Relaxed structures from a DFT study of interstitial F in amorphous In-Ga oxide (In:Ga = 1:2)

They can include metastable forms and reference structures, such as a clean host or a free molecule. Learned potentials proposed many of the starting structures, and made any amorphous part.

A periodic cell (FGa48In24O108, charge -1), relaxed in r2SCAN:
181
Lattice="13.0972 0 0 0 13.0972 0 0 0 13.0972" pbc="T T T"
O 10.636 9.47 0.082
Ga 10.363 11.291 0.13
O 0.773 6.058 0.236
O 8.478 11.086 0.27
O 3.146 8.935 0.434
Ga 0.004 1.87 0.533
O 0.746 10.495 0.54
In 4.547 13.053 0.567
O 11.279 12.776 0.665
Ga 2.816 3.351 0.764
O 3.514 5.325 0.96
Ga 8.45 6.078 0.952
O 6.798 5.467 1.111
In 5.109 9.424 1.104
O 6.36 1.315 1.198
O 5.754 11.458 1.168
O 3.381 1.593 1.299
O 12.73 8.22 1.305
Ga 11.116 4.221 1.364
O 0.75 0.529 1.527
O 11.593 2.462 1.498
O 9.033 7.803 1.604
In 10.055 1.054 1.832
O 9.384 4.686 1.789
Ga 7.423 11.117 1.812
F 5.112 7.469 1.949
Ga 0.041 6.543 1.98
In 12.914 11.786 2.02
In 1.769 9.097 2.099
O 6.996 9.393 2.246
In 10.916 8.767 2.327
Ga 2.332 0.6 2.442
O 11.02 10.865 2.418
O 3.341 12.159 2.369
O 12.513 4.857 2.456
O 2.321 3.78 2.595
O 1.747 6.984 2.634
Ga 2.953 5.537 2.739
Ga 6.711 2.005 2.825
O 8.536 1.735 3.12
O 3.744 9.445 3.054
O 8.264 11.955 3.249
Ga 8.09 8.293 3.268
Ga 8.322 4.635 3.398
O 11.685 7.152 3.403
O 0.745 10.252 3.407
O 6.677 3.731 3.452
O 10.755 0.271 3.666
O 8.154 6.421 3.731
Ga 3.96 11.149 3.783
Ga 10.098 11.589 3.885
O 5.865 0.82 4.022
In 4.873 7.928 3.99
O 9.533 9.337 3.977
O 0.205 12.686 3.974
O 4.159 5.977 4.072
O 2.531 1.087 4.197
Ga 12.961 4.379 4.182
O 0.269 2.591 4.266
Ga 2.176 2.987 4.358
O 5.646 10.994 4.41
Ga 6.835 12.316 4.449
O 9.548 3.979 4.554
Ga 12.329 1.061 4.658
O 4.018 2.995 4.729
Ga 9.211 2.146 4.795
O 1.576 4.801 4.845
O 6.853 8.194 4.76
Ga 4.231 1.189 4.922
Ga 1.048 11.339 4.884
In 5.373 4.455 5.062
Ga 11.162 6.806 5.112
O 2.879 11.496 5.277
O 10.941 2.129 5.444
O 11.907 5.137 5.492
Ga 7.837 6.712 5.664
O 10.627 11.382 5.682
O 4.686 8.727 5.91
O 7.101 5.078 5.966
O 9.577 7.2 5.987
O 1.955 7.867 6.056
O 11.885 8.223 6.089
O 7.452 12.699 6.092
O 8.059 2.164 6.211
Ga 10.81 3.807 6.232
In 9.97 9.363 6.166
O 12.838 0.51 6.429
Ga 6.423 9.179 6.428
O 0.518 10.531 6.445
O 4.618 0.279 6.471
In 2.404 5.817 6.459
Ga 0.416 8.715 6.593
O 8.032 10.107 6.551
Ga 6.521 1.121 6.806
O 4.321 5.189 6.782
O 2.328 2.448 6.937
O 5.788 2.84 6.891
Ga 3.315 8.747 7.04
Ga 11.404 12.511 6.969
Ga 3.406 12.072 7.077
Ga 7.621 3.756 7.286
O 9.444 4.492 7.255
O 7.057 7.582 7.296
Ga 1.118 1.241 7.551
Ga 7.426 11.551 7.635
O 10.394 0.739 7.759
O 11.885 3.35 7.818
O 3.156 10.344 7.928
O 5.933 10.384 7.925
O 1.872 12.694 7.854
In 4.043 3.086 8.024
O 1.481 5.188 8.235
O 3.515 7.418 8.312
O 10.114 9.162 8.284
O 6.705 0.15 8.394
O 11.722 5.984 8.422
In 5.502 6.27 8.389
O 0.599 8.688 8.514
O 11.95 11.617 8.479
In 0.827 10.986 8.61
Ga 12.904 4.608 8.72
O 7.253 5.109 8.736
Ga 9.928 5.411 8.717
Ga 11.52 1.795 8.805
O 7.921 2.686 8.883
O 8.732 11.74 9.001
In 8.736 0.826 9.112
In 8.204 8.313 9.062
O 0.209 1.514 9.186
In 11.661 7.907 9.253
O 4.367 4.781 9.383
Ga 4.782 10.586 9.412
O 4.035 12.335 9.395
O 4.81 1.882 9.559
O 9.663 6.969 9.693
In 10.487 10.77 9.715
Ga 2.608 4.95 9.791
O 6.387 7.649 9.819
In 2.252 8.131 9.851
Ga 5.669 0.22 10.051
O 2.393 3.173 10.112
Ga 7.785 4.017 10.139
O 10.386 1.586 10.236
O 9.633 4.503 10.35
O 13.007 4.089 10.52
O 4.043 9.243 10.49
O 11.926 9.536 10.53
O 1.563 11.112 10.556
O 6.021 11.418 10.562
O 1.892 6.238 10.835
O 8.705 9.584 10.785
Ga 2.784 12.471 10.796
O 7.565 0.493 10.902
Ga 0.851 2.289 10.879
Ga 3.825 2.208 11.094
O 11.932 6.836 11.248
Ga 5.416 8.176 11.239
In 7.927 11.522 11.209
O 2.3 1.038 11.307
Ga 10.24 5.9 11.452
O 10.186 12.054 11.464
O 6.961 3.735 11.736
O 1.428 8.633 11.71
O 5.127 0.868 11.848
Ga 10.725 0.818 11.88
O 12.512 1.417 11.942
Ga 12.988 5.324 11.914
O 4.557 6.691 11.886
O 4.069 3.455 12.433
O 8.864 6.679 12.353
In 12.507 8.75 12.362
Ga 2.123 10.296 12.356
O 3.36 11.682 12.409
In 7.205 1.791 12.481
O 6.407 8.911 12.594
O 11.302 4.913 12.781
In 5.428 5.004 12.816
In 2.653 6.876 12.8
In 8.545 8.764 12.751
O 1.169 3.13 12.94
O 9.297 1.409 13.008

A periodic cell (FGa48In24O108, charge -1), relaxed in HSE06:
181
Lattice="13.0972 0 0 0 13.0972 0 0 0 13.0972" pbc="T T T"
O 10.626 9.492 0.085
Ga 10.347 11.302 0.098
O 0.779 6.047 0.21
O 8.468 11.099 0.261
O 3.161 8.912 0.427
Ga 13.091 1.841 0.54
O 0.757 10.468 0.562
In 4.542 13.028 0.581
O 11.264 12.749 0.699
Ga 2.817 3.326 0.751
O 3.507 5.344 0.903
Ga 8.453 6.085 0.963
O 6.815 5.439 1.088
In 5.129 9.411 1.091
O 6.369 1.317 1.208
O 5.754 11.442 1.163
O 3.366 1.569 1.287
O 12.679 8.192 1.275
Ga 11.115 4.223 1.365
O 0.737 0.505 1.54
O 11.588 2.463 1.49
O 9.039 7.807 1.605
In 10.064 1.053 1.841
O 9.392 4.7 1.802
Ga 7.425 11.124 1.816
Ga 0.042 6.545 1.958
F 5.168 7.488 1.957
In 12.913 11.763 2.034
In 1.796 9.095 2.092
O 7.021 9.399 2.23
In 10.911 8.761 2.34
Ga 2.327 0.582 2.437
O 3.344 12.156 2.365
O 12.506 4.871 2.459
O 11.057 10.841 2.481
O 2.356 3.806 2.566
O 1.743 6.995 2.602
Ga 2.974 5.57 2.667
Ga 6.726 2.011 2.829
O 3.757 9.436 3.047
O 8.547 1.732 3.129
Ga 8.088 8.297 3.271
O 8.27 11.96 3.254
O 6.681 3.735 3.449
Ga 8.322 4.641 3.407
O 11.715 7.176 3.421
O 0.783 10.256 3.391
O 10.766 0.277 3.671
O 8.147 6.424 3.723
Ga 3.965 11.143 3.769
Ga 10.111 11.599 3.896
O 5.866 0.855 4.041
O 4.191 5.979 3.968
In 4.872 7.925 4.003
O 9.53 9.321 3.984
O 0.212 12.684 3.99
O 2.562 1.133 4.164
O 0.271 2.6 4.247
Ga 12.957 4.388 4.187
Ga 2.185 3.017 4.298
O 5.655 11.029 4.363
Ga 6.838 12.342 4.449
O 9.546 3.978 4.558
Ga 12.337 1.067 4.666
Ga 9.207 2.155 4.805
O 3.992 3.043 4.813
O 6.847 8.184 4.758
Ga 4.236 1.232 4.94
O 1.571 4.796 4.852
Ga 1.052 11.325 4.878
In 5.372 4.503 5.032
Ga 11.18 6.824 5.119
O 2.88 11.512 5.252
O 10.938 2.136 5.452
O 11.896 5.139 5.488
Ga 7.845 6.709 5.659
O 10.618 11.382 5.696
O 7.122 5.064 5.94
O 4.692 8.784 5.892
O 9.583 7.207 5.966
O 1.958 7.854 6.093
O 11.886 8.226 6.123
O 7.425 12.708 6.103
O 8.038 2.175 6.204
Ga 10.798 3.816 6.233
In 9.956 9.361 6.167
O 12.823 0.52 6.446
Ga 6.438 9.173 6.431
O 0.543 10.52 6.442
O 4.593 0.295 6.48
In 2.416 5.802 6.458
O 8.029 10.127 6.529
O 4.407 5.485 6.637
Ga 0.423 8.711 6.612
Ga 6.522 1.13 6.826
O 5.764 2.843 6.92
O 2.329 2.414 7.026
Ga 3.34 8.735 7.043
Ga 3.386 12.062 7.042
Ga 11.395 12.512 6.98
Ga 7.61 3.764 7.284
O 9.439 4.501 7.262
O 7.088 7.589 7.29
Ga 1.1 1.215 7.587
Ga 7.424 11.552 7.638
O 10.39 0.729 7.786
O 11.859 3.362 7.838
O 3.189 10.351 7.908
O 5.964 10.364 7.949
O 1.866 12.671 7.858
In 4.038 2.948 8.076
O 1.469 5.165 8.206
In 5.499 6.275 8.347
O 3.525 7.457 8.349
O 10.092 9.161 8.288
O 6.703 0.15 8.408
O 11.719 5.99 8.447
O 0.592 8.705 8.531
O 11.947 11.598 8.474
In 0.821 10.981 8.611
Ga 12.897 4.611 8.722
O 7.219 5.09 8.733
Ga 9.931 5.405 8.725
Ga 11.504 1.806 8.816
O 7.929 2.682 8.873
O 8.73 11.745 9.007
In 8.725 0.825 9.13
In 8.197 8.305 9.075
O 0.19 1.524 9.206
O 4.31 4.742 9.208
In 11.639 7.912 9.255
Ga 4.783 10.584 9.406
O 4.035 12.327 9.431
O 4.83 1.857 9.625
O 9.653 6.966 9.688
In 10.478 10.769 9.707
Ga 2.595 4.937 9.752
O 6.378 7.641 9.792
In 2.254 8.158 9.852
Ga 5.671 0.189 10.082
Ga 7.77 4.004 10.131
O 10.367 1.602 10.241
O 2.405 3.179 10.173
O 9.61 4.515 10.354
O 13.023 4.105 10.523
O 4.051 9.248 10.498
O 11.889 9.522 10.537
O 1.561 11.092 10.55
O 6.03 11.405 10.565
O 1.935 6.257 10.788
O 8.698 9.584 10.792
Ga 2.779 12.447 10.811
O 7.565 0.483 10.92
Ga 0.855 2.29 10.903
Ga 3.824 2.175 11.143
Ga 5.419 8.162 11.222
In 7.926 11.514 11.204
O 2.294 1.019 11.3
O 11.909 6.836 11.252
Ga 10.219 5.907 11.454
O 10.19 12.067 11.45
O 6.951 3.707 11.725
O 1.416 8.626 11.713
O 5.128 0.835 11.882
Ga 10.706 0.833 11.877
Ga 12.951 5.331 11.915
O 4.574 6.666 11.859
O 12.495 1.409 11.951
O 8.866 6.695 12.367
In 12.49 8.748 12.359
Ga 2.121 10.276 12.368
O 3.337 11.669 12.425
In 7.2 1.781 12.493
O 4.101 3.428 12.464
O 6.41 8.887 12.583
O 11.284 4.911 12.781
In 5.431 5.002 12.819
In 2.654 6.872 12.75
In 8.544 8.771 12.76
O 1.171 3.085 12.947
O 9.296 1.397 13.024
